Relaxed structures: Pm-3m FeNi3(110) on P63/mmc PtSb(10-10)

4 cells of FeNi3(110) on 3 of PtSb(10-10), with [001] along [1-21-3]; the film is strained by +2.8% and −3.5% in the plane and +0.4% along its normal. The learned potential PET-MAD placed the film on the substrate, for up to three pairs of terminations. DFT then relaxed up to 6 Å on each side of the interface, with the rest of the substrate held and the rest of the film rigid, and the same atoms of each slab alone.

The interface (20 Fe, 60 Ni, 24 Pt and 24 Sb atoms), relaxed in r2SCAN+rVV10:
128
Lattice="4.16 5.5203 0 -8.3199 5.5203 0 0 0 40.32" pbc="T T F"
Sb 0 1.378 7.308
Sb -4.16 6.899 7.308
Sb 0 6.899 7.308
Pt -2.082 2.747 8.521
Pt -6.246 5.526 8.523
Pt -2.086 5.526 8.523
Pt 2.074 5.526 8.523
Pt -6.242 8.267 8.521
Pt -2.082 8.267 8.521
Sb -4.161 4.137 9.565
Sb -0.002 4.137 9.565
Sb -4.161 9.657 9.565
Sb -6.24 6.899 10.848
Sb -2.08 6.899 10.848
Sb 2.08 6.899 10.848
Pt -4.16 2.765 12.012
Pt 0 2.765 12.012
Pt -4.161 5.516 12.009
Pt -0.001 5.516 12.009
Pt -4.16 8.285 12.012
Pt -4.161 11.036 12.009
Sb -6.24 4.14 13.197
Sb -2.08 4.14 13.197
Sb 2.08 4.14 13.197
Sb 0 1.38 14.398
Sb -4.16 6.9 14.398
Sb 0 6.9 14.398
Pt -2.13 2.811 15.532
Pt 2.111 5.535 15.531
Pt 1.953 2.808 15.628
Pt -6.177 5.543 15.585
Pt -2.079 5.554 15.623
Pt -2.068 8.306 15.63
Sb -4.17 4.175 16.823
Sb 0.019 4.317 16.831
Sb -4.184 9.577 16.848
Sb -1.987 1.469 17.826
Sb -6.242 7.005 17.91
Sb -2.122 6.913 18.079
Pt -8.128 5.612 18.978
Pt -4.239 3.054 19.201
Pt 0.093 5.771 19.173
Pt -4.354 7.931 19.369
Sb -1.382 3.748 19.989
Pt 1.121 2.557 20.261
Pt -3.334 5.523 20.343
Sb -2.347 9.396 20.256
Sb 2.355 5.695 20.631
Ni 0.55 4.623 21.73
Fe -1.182 6.315 21.675
Fe -3.438 3.344 21.763
Fe -7.372 6.171 21.801
Ni -3.332 7.593 21.821
Fe -5.346 8.851 21.792
Ni -1.115 2.15 21.866
Ni -5.271 4.932 21.99
Ni -3.253 5.541 23.044
Ni 0.85 6.853 23.009
Ni 0.878 2.745 23.111
Ni -1.3 4.161 23.113
Ni 2.959 5.508 23.098
Ni -1.245 8.27 23.056
Ni -3.284 9.664 23.073
Ni -5.393 6.941 23.152
Fe -1.253 2.083 24.319
Ni -3.346 3.44 24.279
Fe 0.824 4.821 24.291
Ni -7.481 6.209 24.322
Ni -1.216 6.231 24.284
Fe -3.317 7.596 24.308
Ni -5.383 8.998 24.324
Fe -5.388 4.844 24.359
Ni -3.314 5.53 25.548
Ni 0.831 2.771 25.574
Ni -1.252 4.157 25.57
Ni 2.906 5.535 25.578
Ni -5.406 6.921 25.593
Ni 0.834 6.908 25.557
Ni -1.253 8.285 25.572
Ni -3.328 9.67 25.578
Ni -1.257 2.087 26.813
Fe -3.334 3.462 26.794
Ni -5.41 4.843 26.819
Ni 0.826 4.845 26.804
Fe -7.492 6.224 26.811
Fe -1.251 6.224 26.8
Ni -3.332 7.6 26.812
Fe -5.412 8.988 26.814
Ni 0.827 2.774 28.06
Ni -1.254 4.154 28.06
Ni -3.334 5.534 28.06
Ni 2.906 5.534 28.06
Ni -5.413 6.914 28.06
Ni 0.827 6.914 28.06
Ni -1.253 8.294 28.06
Ni -3.333 9.674 28.06
Fe -1.254 2.084 29.304
Ni -3.334 3.464 29.304
Fe -5.413 4.844 29.304
Fe 0.827 4.844 29.304
Ni -7.493 6.224 29.304
Ni -1.254 6.224 29.304
Fe -3.334 7.604 29.304
Ni -5.413 8.984 29.304
Ni 0.827 2.774 30.548
Ni -1.254 4.154 30.548
Ni -3.334 5.534 30.548
Ni 2.906 5.534 30.548
Ni -5.413 6.914 30.548
Ni 0.827 6.914 30.548
Ni -1.253 8.294 30.548
Ni -3.333 9.674 30.548
Ni -1.254 2.084 31.792
Fe -3.334 3.464 31.792
Ni -5.413 4.844 31.792
Ni 0.827 4.844 31.792
Fe -7.493 6.224 31.792
Fe -1.254 6.224 31.792
Ni -3.334 7.604 31.792
Fe -5.413 8.984 31.792
Ni 0.827 2.774 33.036
Ni -1.254 4.154 33.036
Ni -3.334 5.534 33.036
Ni 2.906 5.534 33.036
Ni -5.413 6.914 33.036
Ni 0.827 6.914 33.036
Ni -1.253 8.294 33.036
Ni -3.333 9.674 33.036

The strained slab of Pm-3m FeNi3(110) alone (20 Fe and 60 Ni atoms), relaxed in r2SCAN+rVV10:
80
Lattice="4.16 5.5203 0 -8.3199 5.5203 0 0 0 25.6" pbc="T T F"
Ni -1.324 2.12 7.296
Fe -3.404 3.5 7.285
Ni -5.484 4.88 7.296
Ni 0.756 4.88 7.296
Fe -7.564 6.26 7.285
Fe -1.324 6.26 7.285
Ni -3.404 7.641 7.296
Fe -5.484 9.02 7.285
Ni 0.757 2.806 8.39
Ni -1.325 4.195 8.39
Ni -3.403 5.566 8.39
Ni 2.837 5.566 8.39
Ni -5.485 6.955 8.39
Ni 0.755 6.955 8.39
Ni -1.323 8.326 8.39
Ni -3.405 9.715 8.39
Fe -1.324 2.121 9.685
Ni -3.404 3.5 9.674
Fe -5.484 4.881 9.685
Fe 0.756 4.881 9.685
Ni -7.564 6.261 9.674
Ni -1.324 6.261 9.674
Fe -3.404 7.641 9.685
Ni -5.484 9.021 9.674
Ni 0.756 2.808 10.928
Ni -1.325 4.192 10.928
Ni -3.404 5.569 10.928
Ni 2.836 5.569 10.928
Ni -5.485 6.952 10.928
Ni 0.755 6.952 10.928
Ni -1.324 8.329 10.928
Ni -3.405 9.713 10.928
Ni -1.324 2.12 12.175
Fe -3.404 3.5 12.175
Ni -5.484 4.88 12.175
Ni 0.756 4.881 12.175
Fe -7.564 6.261 12.175
Fe -1.324 6.261 12.175
Ni -3.404 7.641 12.175
Fe -5.484 9.021 12.175
Ni 0.756 2.811 13.422
Ni -1.324 4.191 13.422
Ni -3.404 5.571 13.422
Ni 2.836 5.571 13.422
Ni -5.484 6.951 13.422
Ni 0.756 6.951 13.422
Ni -1.324 8.331 13.422
Ni -3.404 9.711 13.422
Fe -1.324 2.12 14.666
Ni -3.404 3.501 14.666
Fe -5.484 4.881 14.666
Fe 0.756 4.881 14.666
Ni -7.564 6.261 14.666
Ni -1.324 6.261 14.666
Fe -3.404 7.641 14.666
Ni -5.484 9.021 14.666
Ni 0.756 2.811 15.91
Ni -1.324 4.191 15.91
Ni -3.404 5.571 15.91
Ni 2.836 5.571 15.91
Ni -5.484 6.951 15.91
Ni 0.756 6.951 15.91
Ni -1.324 8.331 15.91
Ni -3.404 9.711 15.91
Ni -1.324 2.12 17.154
Fe -3.404 3.501 17.154
Ni -5.484 4.881 17.154
Ni 0.756 4.881 17.154
Fe -7.564 6.261 17.154
Fe -1.324 6.261 17.154
Ni -3.404 7.641 17.154
Fe -5.484 9.021 17.154
Ni 0.756 2.811 18.399
Ni -1.324 4.191 18.399
Ni -3.404 5.571 18.399
Ni 2.836 5.571 18.399
Ni -5.484 6.951 18.399
Ni 0.756 6.951 18.399
Ni -1.324 8.331 18.399
Ni -3.404 9.711 18.399

The interface (20 Fe, 60 Ni, 24 Pt and 24 Sb atoms), relaxed in r2SCAN+rVV10:
128
Lattice="4.16 5.5203 0 -8.3199 5.5203 0 0 0 40.32" pbc="T T F"
Sb 0 1.378 7.332
Sb -4.16 6.899 7.332
Sb 0 6.899 7.332
Pt -2.082 2.747 8.545
Pt -6.246 5.526 8.546
Pt -2.086 5.526 8.546
Pt 2.074 5.526 8.546
Pt -6.242 8.267 8.545
Pt -2.082 8.267 8.545
Sb -4.161 4.137 9.588
Sb -0.002 4.137 9.588
Sb -4.161 9.657 9.588
Sb -6.24 6.899 10.872
Sb -2.08 6.899 10.872
Sb 2.08 6.899 10.872
Pt -4.16 2.765 12.035
Pt 0 2.765 12.035
Pt -4.161 5.516 12.032
Pt -0.001 5.516 12.032
Pt -4.16 8.285 12.035
Pt -4.161 11.036 12.032
Sb -6.24 4.14 13.221
Sb -2.08 4.14 13.221
Sb 2.08 4.14 13.221
Sb 0 1.38 14.422
Sb -4.16 6.9 14.422
Sb 0 6.9 14.422
Pt -2.109 2.762 15.505
Pt -6.189 5.509 15.632
Pt -2.027 5.496 15.566
Pt 2.096 5.483 15.639
Pt -6.258 8.23 15.723
Pt -2.149 8.293 15.69
Sb -4.161 4.07 16.77
Sb 0.032 4.137 16.844
Sb -4.221 9.678 17.02
Sb -1.986 1.538 17.903
Sb -2.194 6.756 17.939
Sb -6.01 6.724 18.109
Pt -0.079 5.587 19.032
Pt -4.088 2.95 19.12
Pt -7.929 5.591 19.322
Pt -5.001 8.609 19.531
Pt -4.253 5.778 20.09
Pt 0.266 2.73 20.253
Sb -2.021 4.201 20.294
Sb -2.364 8.703 20.266
Sb 2.142 5.386 20.408
Ni -4.194 3.539 21.736
Ni -2.084 6.369 21.735
Ni 0.053 0.772 21.829
Ni -2.053 2.105 21.759
Ni 0.025 4.933 21.779
Ni -6.216 5.05 21.788
Ni -4.199 7.676 21.83
Ni 2.124 3.455 21.895
Fe 0.01 2.843 22.973
Ni -2.077 4.235 23.006
Fe -4.143 5.615 22.95
Ni 0.007 7.006 22.99
Fe -2.07 8.404 23.023
Ni -4.135 9.756 23.039
Fe 2.098 5.598 23.098
Ni -6.234 6.988 23.113
Ni -4.147 3.553 24.25
Ni -2.067 6.303 24.247
Ni 0.01 0.792 24.293
Ni -2.073 2.176 24.266
Ni 2.079 3.538 24.315
Ni -6.22 4.923 24.281
Ni 0 4.918 24.257
Ni -4.147 7.671 24.28
Ni 0.003 2.855 25.513
Fe -2.074 4.237 25.501
Ni -4.145 5.61 25.502
Ni 2.084 5.619 25.534
Fe -6.228 6.989 25.535
Fe 0.008 6.995 25.477
Ni -2.067 8.369 25.514
Fe -4.148 9.752 25.496
Ni 0.007 0.783 26.766
Ni -2.073 2.168 26.758
Ni -4.15 3.539 26.75
Ni 2.089 3.544 26.77
Ni -6.23 4.918 26.76
Ni 0.005 4.927 26.754
Ni -2.07 6.302 26.752
Ni -4.147 7.683 26.76
Fe 0.008 2.853 28.005
Ni -2.071 4.233 28.005
Fe -4.151 5.613 28.005
Fe 2.088 5.613 28.005
Ni -6.231 6.993 28.005
Ni 0.008 6.993 28.005
Fe -2.072 8.373 28.005
Ni -4.151 9.753 28.005
Ni 0.009 0.783 29.249
Ni -2.072 2.163 29.249
Ni -4.151 3.543 29.249
Ni 2.089 3.543 29.249
Ni -6.231 4.923 29.249
Ni 0.009 4.923 29.249
Ni -2.071 6.303 29.249
Ni -4.151 7.683 29.249
Ni 0.008 2.853 30.493
Fe -2.071 4.233 30.493
Ni -4.151 5.613 30.493
Ni 2.088 5.613 30.493
Fe -6.231 6.993 30.493
Fe 0.008 6.993 30.493
Ni -2.072 8.373 30.493
Fe -4.151 9.753 30.493
Ni 0.009 0.783 31.737
Ni -2.072 2.163 31.737
Ni -4.151 3.543 31.737
Ni 2.089 3.543 31.737
Ni -6.231 4.923 31.737
Ni 0.009 4.923 31.737
Ni -2.071 6.303 31.737
Ni -4.151 7.683 31.737
Fe 0.008 2.853 32.981
Ni -2.071 4.233 32.981
Fe -4.151 5.613 32.981
Fe 2.088 5.613 32.981
Ni -6.231 6.993 32.981
Ni 0.008 6.993 32.981
Fe -2.072 8.373 32.981
Ni -4.151 9.753 32.981

The strained slab of Pm-3m FeNi3(110) alone (20 Fe and 60 Ni atoms), relaxed in r2SCAN+rVV10:
80
Lattice="4.16 5.5203 0 -8.3199 5.5203 0 0 0 25.6" pbc="T T F"
Ni 0.002 0.789 7.283
Ni -2.067 2.153 7.283
Ni -4.158 3.549 7.283
Ni 2.082 3.549 7.283
Ni -6.227 4.913 7.283
Ni 0.012 4.913 7.283
Ni -2.078 6.31 7.283
Ni -4.147 7.673 7.283
Fe 0.007 2.851 8.397
Ni -2.073 4.231 8.431
Fe -4.152 5.611 8.397
Fe 2.087 5.611 8.397
Ni -6.232 6.991 8.431
Ni 0.007 6.991 8.431
Fe -2.073 8.371 8.397
Ni -4.152 9.752 8.431
Ni 0.006 0.781 9.694
Ni -2.071 2.162 9.694
Ni -4.154 3.541 9.694
Ni 2.086 3.541 9.694
Ni -6.231 4.922 9.694
Ni 0.009 4.922 9.694
Ni -2.074 6.301 9.694
Ni -4.151 7.682 9.694
Ni 0.007 2.851 10.931
Fe -2.072 4.231 10.921
Ni -4.153 5.611 10.931
Ni 2.087 5.611 10.931
Fe -6.232 6.991 10.921
Fe 0.008 6.991 10.921
Ni -2.073 8.371 10.931
Fe -4.152 9.752 10.921
Ni 0.009 0.779 12.173
Ni -2.075 2.163 12.173
Ni -4.15 3.539 12.173
Ni 2.09 3.539 12.173
Ni -6.234 4.923 12.173
Ni 0.006 4.923 12.173
Ni -2.071 6.3 12.173
Ni -4.154 7.683 12.173
Fe 0.007 2.851 13.422
Ni -2.072 4.231 13.422
Fe -4.152 5.611 13.422
Fe 2.088 5.611 13.422
Ni -6.232 6.991 13.422
Ni 0.007 6.991 13.422
Fe -2.073 8.371 13.422
Ni -4.152 9.752 13.422
Ni 0.008 0.781 14.666
Ni -2.072 2.161 14.666
Ni -4.152 3.541 14.666
Ni 2.087 3.541 14.666
Ni -6.232 4.921 14.666
Ni 0.007 4.921 14.666
Ni -2.072 6.301 14.666
Ni -4.152 7.681 14.666
Ni 0.007 2.851 15.91
Fe -2.072 4.231 15.91
Ni -4.152 5.611 15.91
Ni 2.088 5.611 15.91
Fe -6.232 6.991 15.91
Fe 0.007 6.991 15.91
Ni -2.073 8.371 15.91
Fe -4.152 9.752 15.91
Ni 0.008 0.781 17.154
Ni -2.072 2.161 17.154
Ni -4.152 3.541 17.154
Ni 2.087 3.541 17.154
Ni -6.232 4.921 17.154
Ni 0.007 4.921 17.154
Ni -2.072 6.301 17.154
Ni -4.152 7.681 17.154
Fe 0.007 2.851 18.399
Ni -2.072 4.231 18.399
Fe -4.152 5.611 18.399
Fe 2.088 5.611 18.399
Ni -6.232 6.991 18.399
Ni 0.007 6.991 18.399
Fe -2.073 8.371 18.399
Ni -4.152 9.752 18.399
